Relaxed structures from a DFT study of these cases:
- a Ga vacancy with added H near the interface of amorphous Al2O3 on amorphous InGa3Zn2O8
- a Ga vacancy near the interface of amorphous Al2O3 on amorphous InGa3Zn2O8

They can include metastable forms and reference structures, such as a clean host or a free molecule. Learned potentials proposed many of the starting structures, and made any amorphous part.

A periodic cell (Al52Ga29HIn10O158Zn20, charge +1, net moment 1 μB), relaxed in r2SCAN:
270
Lattice="11 0 0 0 11 0 0 0 25.3497" pbc="T T T"
Ga 8.374 3.865 0.183
O 7.853 9.368 0.231
O 0.301 9.892 0.247
In 2.54 3.901 0.424
Zn 7.566 0.357 0.669
Zn 3.624 0.65 0.667
O 5.631 7.177 0.743
Ga 9.598 9.078 0.875
Ga 5.556 5.23 1.005
Ga 3.456 7.336 1.034
O 8.946 5.425 1.107
O 5.808 3.202 1.22
O 3.697 5.462 1.168
In 10.971 6.175 1.19
O 1.519 7.705 1.189
O 9.023 2.751 1.532
Zn 10.969 2.86 1.631
O 0.403 0.976 1.731
O 3.026 2.276 1.667
O 3.317 10.036 1.68
Zn 1.452 9.675 1.868
O 9.012 10.54 2.083
O 6.308 0.386 2.162
O 0.772 4.473 2.291
O 9.846 7.774 2.276
Ga 6.022 2.113 2.649
Zn 8.282 6.35 2.697
O 5.981 5.488 2.878
O 3.943 7.774 2.853
Ga 10.314 0.358 3.101
Zn 8.778 3.527 3.224
O 7.269 7.913 3.217
In 7.317 9.959 3.345
Ga 2.82 1.993 3.446
Ga 3.838 9.794 3.415
Ga 5.616 7.243 3.484
O 0.381 9.802 3.559
O 4.636 2.545 3.914
O 0.944 6.74 3.922
Ga 10.672 8.06 3.915
O 7.258 2.475 3.987
Zn 4.736 4.574 3.989
Ga 1.216 4.827 4.046
O 2.874 0.305 4.081
O 9.936 1.806 4.22
O 8.811 5.145 4.178
O 5.454 9.743 4.299
O 1.694 2.916 4.53
Zn 2.78 7.132 4.468
O 3.046 5.191 4.661
O 8.597 10.627 4.882
O 3.036 8.92 5.097
Zn 1.618 10.297 5.092
Ga 8.228 1.433 5.219
O 5.174 7.185 5.362
Ga 5.465 2.425 5.628
O 9.918 7.952 5.564
Zn 10.794 2.747 5.722
O 5.915 4.266 5.747
O 0.406 4.648 5.767
Ga 4.835 8.961 5.905
In 7.931 4.791 6.015
O 6.581 1.07 6.158
O 8.771 2.772 6.489
In 2.361 3.888 6.498
Zn 10.652 6.297 6.508
In 8.946 9.468 6.605
O 0.444 10.339 6.561
Zn 4.836 5.795 6.683
O 3.992 2.478 6.752
O 6.896 9.052 7.061
O 4.529 10.294 7.13
O 0.982 2.34 7.322
O 9.029 5.756 7.418
O 1.158 7.125 7.407
Zn 1.662 0.505 7.638
Ga 6.312 10.793 7.647
O 3.343 5.199 7.698
Ga 0.73 8.829 7.659
O 8.521 0.107 8.055
O 6.117 5.925 8.13
Ga 4.404 2.042 8.482
In 8.063 2.21 8.474
O 10.001 8.925 8.455
O 4.159 7.949 8.562
O 6.102 1.384 8.722
Zn 2.629 6.709 8.689
O 1.931 9.698 8.697
In 6.25 7.903 8.82
O 3.204 0.775 8.943
Ga 3.84 9.757 8.901
Ga 0.385 2.634 9.073
Zn 8.934 5.062 9.202
O 9.716 3.189 9.443
O 7.333 3.914 9.466
Ga 5.739 4.734 9.462
O 5.748 9.937 9.495
O 0.139 0.812 9.594
O 4.454 3.402 9.748
O 1.544 3.884 9.719
Ga 9.532 10.835 9.675
Ga 9.57 7.896 9.927
O 7.795 7.475 10.109
Zn 1.786 0.026 10.276
O 10.047 6.194 10.42
O 8.264 1.007 10.525
O 1.873 6.993 10.532
Zn 6.358 0.413 10.604
Ga 2.935 3.285 10.815
O 5.169 5.987 10.876
O 9.918 9.47 10.967
O 3.069 9.767 11.073
In 0.833 5.312 11.256
O 2.33 1.634 11.414
In 9.162 2.595 11.628
Zn 8.15 6.333 11.751
Ga 2.272 8.258 11.778
O 5.913 6.369 11.908
O 5.276 1.075 12.056
O 0.001 3.465 12.087
O 2.898 4.523 12.115
O 8.288 4.481 12.155
Zn 3.613 0.188 12.366
H 4.381 7.273 12.494
Ga 1.006 1.544 12.749
O 10.242 0.978 12.819
Ga 10.018 9.225 12.811
O 3.635 7.673 12.976
O 8.582 7.909 12.953
O 0.743 8.376 12.994
O 0.442 5.695 13.318
O 1.963 0.015 13.401
Ga 6.139 1.919 13.406
Zn 4.166 4.421 13.455
O 7.992 2.145 13.599
O 5.967 3.757 13.591
Al 7.852 4.087 13.807
Al 0.14 4.056 13.87
O 6.716 10.25 13.872
O 1.302 2.725 14.058
Ga 7.299 8.574 14.081
Al 0.696 7.102 14.278
O 9.696 10.011 14.455
Ga 9.446 0.972 14.599
O 9.519 3.98 14.619
O 7.551 5.663 14.708
Al 3.815 7.58 14.821
O 4.267 5.771 14.933
O 5.842 7.67 14.981
O 5.523 1.472 15.137
O 3.422 9.364 15.09
Al 2.062 10.527 15.067
O 2.153 6.848 15.178
Al 6.5 0.013 15.419
O 10.362 7.346 15.406
O 3.29 3.499 15.488
Al 5.938 5.816 15.539
Al 8.811 6.496 15.72
Al 1.572 2.555 15.801
O 0.849 4.335 15.83
Al 2.576 5.163 15.782
O 10.561 1.898 15.932
O 8.19 8.277 15.899
O 8.13 0.427 15.969
O 2.383 0.98 16.01
Al 10.036 9.065 15.993
O 0.759 9.717 15.996
Al 4.786 2.807 16.135
Al 9.861 3.566 16.385
O 5.885 4.189 16.421
O 5.784 9.851 16.509
Al 4.116 9.444 16.719
Al 6.535 8.22 16.761
O 9.048 5.207 16.916
O 8.157 2.914 16.995
O 4.183 7.709 16.967
O 6.769 6.416 17.121
Al 7.373 4.458 17.362
Al 8.081 1.266 17.527
O 2.681 5.367 17.535
O 4.417 2.03 17.645
O 1.663 2.612 17.739
Al 1.261 9.691 17.725
O 2.999 10.257 17.673
Al 2.806 1.09 17.895
O 10.25 9.169 18
Al 2.979 7.023 18.103
O 10.438 3.514 18.178
O 1.511 8.015 18.169
O 6.628 0.646 18.308
Al 1.319 4.385 18.296
O 6.964 8.57 18.44
O 9.472 0.871 18.523
Al 0.04 1.845 18.505
O 0.243 5.775 18.535
O 0.997 0.251 18.552
Al 9.588 5.1 18.916
Al 7.368 6.865 18.928
Al 10.88 7.471 18.906
O 9.119 6.92 19.021
O 7.61 4.855 19.069
Al 5.245 1.613 19.192
Al 9.569 10.28 19.322
Al 6.488 10.102 19.38
O 3.514 0.995 19.648
O 4.838 9.389 19.633
O 3.565 6.84 19.735
O 2.004 4.284 20.023
O 6.083 2.959 20.105
O 6.064 6.488 20.075
O 0.599 1.93 20.22
O 8.077 10.104 20.207
Al 1.101 0.182 20.454
Al 6.243 4.745 20.524
O 5.825 0.506 20.603
O 9.893 4.746 20.637
O 0.307 7.534 20.626
Al 5.015 7.874 20.633
O 2.23 9.781 20.566
O 10.568 10.324 20.739
Al 3.903 10.527 20.652
Al 3.05 5.535 20.788
Al 1.429 3.07 21.209
O 4.471 4.637 21.369
Al 6.674 1.861 21.467
Al 0.151 5.863 21.505
Al 1.845 8.184 21.506
O 6.359 8.628 21.596
O 8.359 2.369 21.939
O 1.904 6.279 21.895
O 3.698 8.208 21.876
Al 7.723 9.602 21.88
O 7.293 4.907 22.019
Al 8.985 4.246 22.116
O 2.791 2.475 22.231
O 1.116 0.424 22.254
O 0.52 4.011 22.356
O 4.031 10.957 22.463
Al 10.742 10.189 22.57
Al 4.227 3.428 22.652
O 9.876 6.054 22.731
O 9.209 9.072 22.7
O 7.215 0.121 22.842
O 5.722 2.498 22.826
Al 2.592 0.845 23.025
O 0.935 8.841 23.014
Al 8.556 1.389 23.433
O 5.098 6.399 23.424
Al 6.666 5.766 23.451
Al 9.329 7.483 23.523
Al 4.294 7.911 23.483
Al 5.484 10.811 23.517
O 10.049 0.488 23.855
O 9.354 3.767 23.904
Al 0.122 3.965 24.036
O 7.668 7.117 24.037
O 5.462 9.149 24.142
O 4.112 3.499 24.416
O 2.977 8.003 24.648
O 2.189 0.548 24.68
O 7.597 1.949 24.831
Al 5.769 2.628 24.758
O 6.694 4.571 24.822
Al 1.16 8.383 24.76
O 5.202 0.882 24.891
O 0.6 2.592 25.046
O 0.994 5.164 24.97
O 10.359 7.702 24.956
Al 6.649 8.189 25.061
Al 0.476 0.746 25.201

A periodic cell (Al52Ga29HIn10O158Zn20, charge +2), relaxed in r2SCAN:
270
Lattice="11 0 0 0 11 0 0 0 25.3497" pbc="T T T"
Ga 8.377 3.865 0.224
O 7.874 9.382 0.203
O 0.247 9.919 0.227
In 2.515 3.921 0.407
Zn 3.596 0.724 0.644
Zn 7.583 0.347 0.693
Ga 5.55 5.147 0.938
O 5.886 7.156 0.884
Ga 9.58 9.071 0.916
Ga 3.197 7.312 1.046
O 3.704 5.512 1.096
O 5.778 3.16 1.196
O 8.905 5.429 1.186
In 10.908 6.159 1.2
O 1.389 7.742 1.202
O 9.005 2.775 1.601
O 3.26 10.114 1.64
O 0.359 0.966 1.733
O 2.985 2.327 1.663
Zn 10.963 2.872 1.693
Zn 1.391 9.894 1.852
O 8.98 10.537 2.111
O 6.305 0.378 2.156
O 0.771 4.497 2.34
O 9.846 7.768 2.335
Ga 6.018 2.1 2.646
O 3.922 7.825 2.719
O 5.992 5.431 2.796
Zn 8.335 6.378 2.85
Ga 5.671 7.277 2.822
Ga 10.254 0.386 3.139
Zn 8.733 3.583 3.291
O 7.259 7.953 3.316
Ga 3.796 9.898 3.359
In 7.301 10.002 3.43
Ga 2.824 2.075 3.451
O 0.359 9.849 3.562
O 4.642 2.567 3.907
O 1.074 6.753 3.93
Ga 10.786 8.065 3.92
O 2.814 0.382 4.049
O 7.234 2.449 4.009
Zn 4.825 4.623 4.029
Ga 1.274 4.849 4.101
O 9.957 1.867 4.242
O 8.766 5.158 4.321
O 5.39 9.936 4.291
Zn 2.939 7.136 4.448
O 1.709 2.96 4.566
O 3.121 5.165 4.775
O 8.665 10.674 4.897
O 2.961 9.007 4.961
Zn 1.572 10.39 5.078
O 4.956 7.262 5.224
Ga 8.264 1.478 5.25
Ga 5.5 2.419 5.607
O 10.065 7.977 5.588
Zn 10.797 2.823 5.773
O 5.91 4.259 5.755
Ga 4.728 9.005 5.76
O 0.52 4.681 5.861
O 6.608 1.063 6.189
In 7.869 4.896 6.208
O 8.79 2.812 6.51
Zn 4.818 5.932 6.515
In 2.455 3.876 6.569
Zn 10.731 6.323 6.553
In 9.12 9.538 6.636
O 0.508 10.305 6.625
O 4.032 2.421 6.772
O 7.083 9.112 7.096
O 4.548 10.098 7.199
O 1.006 2.352 7.372
O 1.387 7.058 7.355
O 9.158 5.784 7.499
Ga 6.302 10.736 7.61
Zn 1.66 0.49 7.703
Ga 0.848 8.741 7.665
O 6.269 6.062 7.802
O 3.679 5.109 7.865
O 8.727 0.146 8.108
O 10.118 8.75 8.398
Ga 4.438 1.94 8.502
In 8.044 2.189 8.459
O 6.13 1.267 8.734
In 6.377 7.922 8.749
Zn 2.69 6.644 8.772
O 4.242 7.82 8.832
O 1.976 9.606 8.777
O 3.232 0.682 8.944
Ga 5.469 4.763 8.95
Ga 0.34 2.675 9.099
O 7.148 3.986 9.05
Ga 3.876 9.664 9.052
Zn 8.838 5.062 9.244
O 9.647 3.198 9.502
O 5.778 9.869 9.539
O 0.182 0.859 9.676
O 4.477 3.305 9.741
O 1.543 3.915 9.709
Ga 9.563 10.91 9.776
Ga 9.608 7.865 9.899
O 7.829 7.42 10.108
Zn 1.817 0.017 10.303
O 4.905 5.982 10.515
O 10.034 6.167 10.485
O 1.845 6.99 10.544
Zn 6.371 0.352 10.633
O 8.243 1.018 10.582
Ga 2.954 3.276 10.785
O 9.925 9.46 10.946
O 3.108 9.754 11.103
In 0.836 5.299 11.277
O 2.353 1.641 11.419
O 5.653 6.158 11.551
In 9.168 2.581 11.675
Zn 8.267 6.318 11.753
Ga 2.269 8.252 11.787
O 5.285 1.057 12.064
O 0.006 3.458 12.103
O 2.926 4.53 12.079
O 8.233 4.464 12.13
Zn 3.625 0.195 12.401
H 4.297 7.115 12.459
Ga 1.011 1.553 12.738
O 10.249 0.964 12.822
Ga 10.019 9.221 12.801
O 8.585 7.902 12.945
O 3.635 7.628 12.958
O 0.743 8.374 12.996
O 0.454 5.69 13.331
O 1.955 0.01 13.389
Ga 6.142 1.914 13.403
Zn 4.149 4.391 13.464
O 7.993 2.147 13.611
O 5.958 3.752 13.604
Al 7.839 4.088 13.806
Al 0.15 4.056 13.897
O 6.724 10.243 13.867
O 1.315 2.721 14.057
Ga 7.303 8.568 14.08
Al 0.698 7.102 14.287
O 9.69 9.999 14.448
Ga 9.448 0.958 14.603
O 9.513 3.99 14.613
O 7.545 5.663 14.701
Al 3.817 7.567 14.805
O 4.263 5.761 14.926
O 5.835 7.663 14.969
O 5.525 1.465 15.134
O 3.415 9.353 15.065
Al 2.051 10.519 15.054
O 2.154 6.847 15.186
Al 6.502 0.007 15.413
O 10.357 7.338 15.408
O 3.292 3.495 15.481
Al 5.932 5.808 15.537
Al 8.805 6.489 15.72
Al 1.573 2.546 15.801
O 0.848 4.331 15.819
Al 2.576 5.16 15.785
O 10.557 1.899 15.923
O 8.181 8.268 15.894
O 8.131 0.417 15.97
O 2.378 0.968 16.004
Al 10.027 9.058 15.991
O 0.753 9.708 15.989
Al 4.787 2.8 16.131
Al 9.85 3.562 16.384
O 5.881 4.184 16.422
O 5.777 9.849 16.499
Al 4.109 9.44 16.693
Al 6.519 8.213 16.754
O 9.042 5.202 16.918
O 8.151 2.91 16.994
O 4.188 7.708 16.964
O 6.762 6.412 17.119
Al 7.366 4.454 17.365
Al 8.078 1.262 17.524
O 2.676 5.362 17.539
O 4.407 2.025 17.64
O 1.659 2.606 17.733
Al 1.259 9.683 17.715
O 3.001 10.244 17.668
Al 2.799 1.079 17.888
O 10.242 9.161 17.994
Al 2.98 7.022 18.099
O 10.433 3.508 18.177
O 1.505 8.008 18.164
O 6.62 0.652 18.305
Al 1.32 4.376 18.304
O 6.956 8.572 18.43
O 1 0.244 18.544
O 9.466 0.861 18.522
Al 0.035 1.837 18.505
O 0.24 5.764 18.554
Al 9.579 5.091 18.921
Al 7.361 6.867 18.922
Al 10.874 7.467 18.896
O 9.114 6.915 19.021
O 7.599 4.855 19.072
Al 5.231 1.621 19.187
Al 9.554 10.267 19.318
Al 6.481 10.11 19.356
O 3.503 0.991 19.644
O 3.558 6.842 19.737
O 4.847 9.384 19.663
O 2.005 4.274 20.03
O 6.053 2.972 20.109
O 6.062 6.499 20.081
O 0.598 1.923 20.216
O 8.057 10.088 20.208
Al 1.105 0.171 20.443
Al 6.237 4.755 20.523
O 5.812 0.515 20.599
O 9.875 4.734 20.644
O 0.3 7.531 20.622
O 2.242 9.768 20.577
Al 5.001 7.869 20.651
O 10.567 10.314 20.724
Al 3.908 10.54 20.656
Al 3.041 5.536 20.787
Al 1.419 3.059 21.216
O 4.47 4.676 21.408
Al 6.652 1.873 21.464
Al 0.135 5.849 21.5
Al 1.837 8.182 21.518
O 6.335 8.611 21.654
O 1.881 6.275 21.886
O 3.692 8.152 21.913
Al 7.706 9.598 21.884
O 8.336 2.372 21.951
O 7.275 4.915 22.022
Al 8.965 4.243 22.127
O 1.114 0.419 22.24
O 2.792 2.472 22.231
O 0.51 4.002 22.365
O 4.021 10.936 22.472
Al 10.729 10.199 22.556
Al 4.218 3.434 22.662
O 9.879 6.061 22.729
O 9.202 9.081 22.686
O 5.712 2.504 22.828
O 7.192 0.105 22.85
Al 2.583 0.842 23.022
O 0.905 8.841 23.012
Al 8.524 1.369 23.43
Al 6.665 5.761 23.463
Al 9.33 7.495 23.506
Al 4.262 7.902 23.537
Al 5.469 10.78 23.532
O 5.1 6.407 23.611
O 10.038 0.508 23.827
O 9.329 3.808 23.926
Al 0.096 3.988 24.044
O 7.675 7.116 24.004
O 5.437 9.127 24.197
O 4.109 3.508 24.424
O 2.145 0.588 24.674
Al 5.773 2.599 24.746
O 2.909 8.01 24.667
O 7.601 1.934 24.846
O 6.706 4.546 24.817
Al 1.082 8.412 24.767
O 5.177 0.877 24.877
O 0.976 5.189 24.98
O 10.315 7.705 24.968
Al 6.692 8.185 25.046
O 0.55 2.624 25.077
Al 0.425 0.782 25.181

A periodic cell (Al52Ga29HIn10O158Zn20, charge +2), relaxed in r2SCAN:
270
Lattice="11 0 0 0 11 0 0 0 25.3497" pbc="T T T"
Ga 8.372 3.842 0.174
O 7.854 9.38 0.227
O 0.298 9.878 0.26
In 2.539 3.89 0.447
Zn 7.564 0.365 0.728
Zn 3.621 0.628 0.71
O 5.608 7.157 0.686
Ga 9.589 9.076 0.892
Ga 5.556 5.226 1.054
O 8.935 5.402 1.105
Ga 3.444 7.32 1.07
O 5.812 3.216 1.243
O 3.695 5.449 1.193
In 10.964 6.164 1.204
O 1.514 7.692 1.204
O 9.042 2.726 1.51
Zn 10.987 2.84 1.623
O 0.406 0.959 1.728
O 3.03 2.264 1.695
O 3.328 10.028 1.75
Zn 1.463 9.658 1.882
O 8.986 10.531 2.108
O 6.29 0.398 2.229
O 0.772 4.455 2.288
O 9.838 7.764 2.275
Ga 6.021 2.14 2.683
Zn 8.247 6.345 2.678
O 5.984 5.541 2.912
O 3.933 7.744 2.884
Ga 10.311 0.345 3.091
Zn 8.809 3.532 3.185
O 7.267 7.921 3.174
In 7.277 9.959 3.411
Ga 2.838 1.99 3.479
Ga 3.85 9.768 3.494
Ga 5.615 7.316 3.605
O 0.376 9.797 3.564
O 4.641 2.591 3.942
O 0.913 6.722 3.907
Ga 10.655 8.054 3.917
O 7.286 2.525 3.986
Zn 4.738 4.636 4.027
Ga 1.192 4.812 4.047
O 2.928 0.309 4.144
O 8.86 5.152 4.138
O 9.941 1.793 4.206
O 5.442 9.538 4.386
O 1.677 2.897 4.544
Zn 2.746 7.106 4.46
O 3.014 5.171 4.674
O 8.577 10.626 4.915
O 2.972 8.881 5.146
Zn 1.607 10.319 5.085
Ga 8.248 1.448 5.201
O 5.149 7.104 5.433
O 9.913 7.96 5.575
Ga 5.46 2.466 5.65
Zn 10.81 2.723 5.71
O 5.95 4.289 5.795
O 0.379 4.648 5.767
In 7.99 4.751 5.958
O 6.594 1.11 6.125
Ga 4.657 8.811 6.124
O 8.794 2.767 6.486
In 2.342 3.906 6.503
Zn 10.623 6.296 6.507
In 8.92 9.455 6.632
O 0.445 10.368 6.561
O 4.004 2.541 6.784
Zn 4.893 5.745 6.792
O 4.527 10.437 7.054
O 6.911 9.06 7.197
O 0.969 2.367 7.322
O 8.986 5.76 7.413
O 1.131 7.132 7.387
Ga 6.309 10.818 7.537
Ga 0.734 8.847 7.624
Zn 1.613 0.534 7.65
O 3.304 5.23 7.712
O 8.563 0.136 8.04
O 4.16 8.069 8.051
O 5.983 5.951 8.366
O 10.022 8.942 8.45
Ga 4.41 2.03 8.49
In 8.059 2.197 8.469
Zn 2.645 6.798 8.618
O 6.098 1.322 8.712
O 1.943 9.673 8.7
Ga 3.829 9.849 8.775
O 3.158 0.804 8.934
In 6.185 7.923 8.981
Ga 0.369 2.644 9.073
Zn 8.909 5.066 9.199
O 9.702 3.191 9.454
O 7.327 3.882 9.467
O 0.148 0.814 9.573
Ga 5.74 4.697 9.642
O 5.58 9.885 9.589
O 1.545 3.873 9.713
Ga 9.537 10.846 9.668
O 4.46 3.353 9.797
Ga 9.609 7.915 9.913
O 7.853 7.455 10.144
Zn 1.768 0.005 10.288
O 10.093 6.203 10.408
O 8.244 0.986 10.526
O 1.934 7.014 10.487
Zn 6.326 0.38 10.601
Ga 2.913 3.246 10.816
O 5.238 7.042 11.017
O 9.952 9.486 10.962
O 3.014 9.778 11.12
In 0.881 5.32 11.232
O 5.488 5.734 11.301
O 2.308 1.621 11.431
In 9.152 2.582 11.622
Zn 8.385 6.364 11.776
Ga 2.234 8.271 11.789
O 5.258 1.087 12.052
O 10.985 3.472 12.077
O 8.287 4.524 12.137
O 2.894 4.555 12.055
H 4.368 7.515 12.335
Zn 3.603 0.184 12.382
O 10.231 0.963 12.817
Ga 0.997 1.535 12.772
Ga 10.035 9.274 12.814
O 3.609 7.649 12.957
O 8.62 7.93 12.966
O 0.725 8.369 12.999
Zn 4.396 4.771 13.121
O 0.444 5.697 13.299
O 1.94 0.014 13.421
Ga 6.115 1.962 13.385
O 5.996 3.804 13.55
O 7.982 2.168 13.566
Al 7.858 4.104 13.795
Al 0.131 4.058 13.852
O 6.719 10.243 13.856
O 1.295 2.738 14.062
Ga 7.315 8.577 14.083
Al 0.693 7.092 14.282
O 9.706 10.019 14.473
Ga 9.44 0.976 14.605
O 9.517 3.989 14.608
O 7.557 5.673 14.707
Al 3.819 7.571 14.787
O 4.283 5.753 14.873
O 5.842 7.668 14.965
O 5.518 1.491 15.112
O 3.415 9.353 15.08
Al 2.051 10.516 15.076
O 2.165 6.83 15.159
Al 6.487 0.024 15.392
O 10.366 7.335 15.419
Al 5.937 5.807 15.534
O 3.246 3.477 15.578
Al 8.808 6.496 15.733
Al 1.589 2.555 15.809
Al 2.592 5.14 15.758
O 10.551 1.893 15.924
O 0.821 4.328 15.861
O 8.19 8.278 15.9
O 8.113 0.439 15.953
O 2.373 0.96 16.026
Al 10.039 9.057 16
O 0.764 9.695 16.014
Al 4.768 2.811 16.129
Al 9.885 3.574 16.378
O 5.884 4.186 16.413
O 5.782 9.861 16.495
Al 4.116 9.441 16.698
Al 6.524 8.221 16.751
O 9.052 5.205 16.923
O 8.167 2.912 16.994
O 4.202 7.707 16.965
O 6.771 6.416 17.116
Al 7.375 4.446 17.355
Al 8.089 1.264 17.517
O 2.675 5.375 17.521
O 4.431 2.01 17.641
Al 1.273 9.681 17.737
O 3.016 10.24 17.688
O 1.654 2.59 17.757
Al 2.813 1.082 17.897
O 10.246 9.149 18.014
Al 2.988 7.019 18.093
O 10.437 3.506 18.187
O 1.515 8.005 18.188
O 6.641 0.645 18.316
Al 1.32 4.374 18.271
O 6.958 8.568 18.432
O 9.472 0.852 18.525
Al 0.043 1.834 18.519
O 1 0.231 18.572
O 0.245 5.763 18.57
Al 9.581 5.079 18.924
Al 7.363 6.859 18.916
Al 10.872 7.466 18.899
O 9.116 6.906 19.032
O 7.601 4.846 19.066
Al 5.25 1.613 19.189
Al 9.565 10.264 19.332
Al 6.495 10.107 19.359
O 3.519 0.994 19.653
O 3.58 6.831 19.729
O 4.861 9.376 19.679
O 2.013 4.266 20.011
O 6.074 2.955 20.121
O 6.073 6.485 20.085
O 0.591 1.913 20.239
O 8.067 10.072 20.222
Al 1.103 0.167 20.467
Al 6.25 4.738 20.524
O 5.821 0.498 20.605
O 9.875 4.723 20.649
O 0.293 7.524 20.636
Al 5.001 7.845 20.643
O 2.251 9.773 20.588
O 10.569 10.298 20.75
Al 3.923 10.545 20.667
Al 3.052 5.518 20.764
Al 1.438 3.058 21.207
O 4.467 4.64 21.39
Al 6.664 1.85 21.479
Al 0.133 5.826 21.517
Al 1.845 8.19 21.523
O 6.355 8.595 21.638
O 8.348 2.354 21.949
O 1.892 6.287 21.851
O 3.697 8.17 21.899
Al 7.721 9.598 21.903
O 7.284 4.896 22.029
Al 8.964 4.214 22.12
O 2.791 2.458 22.238
O 1.117 0.404 22.269
O 0.548 4.026 22.353
O 4.037 10.947 22.483
Al 10.738 10.179 22.587
Al 4.221 3.414 22.665
O 9.87 6.043 22.74
O 9.207 9.061 22.712
O 5.71 2.476 22.841
O 7.209 0.114 22.852
Al 2.591 0.831 23.044
O 0.931 8.823 23.026
O 5.104 6.406 23.419
Al 8.553 1.381 23.451
Al 6.678 5.754 23.468
Al 9.334 7.473 23.535
Al 4.29 7.924 23.517
Al 5.484 10.829 23.546
O 10.046 0.477 23.863
O 9.364 3.74 23.897
Al 0.133 3.954 24.035
O 7.668 7.114 24.044
O 5.473 9.152 24.142
O 4.108 3.497 24.427
O 2.199 0.519 24.699
O 2.975 8 24.674
O 7.588 1.941 24.846
Al 5.761 2.631 24.78
O 6.689 4.56 24.827
Al 1.152 8.371 24.779
O 5.198 0.882 24.93
O 0.619 2.576 25.036
O 0.992 5.155 24.979
O 10.357 7.689 24.968
Al 6.661 8.196 25.067
Al 0.483 0.729 25.207
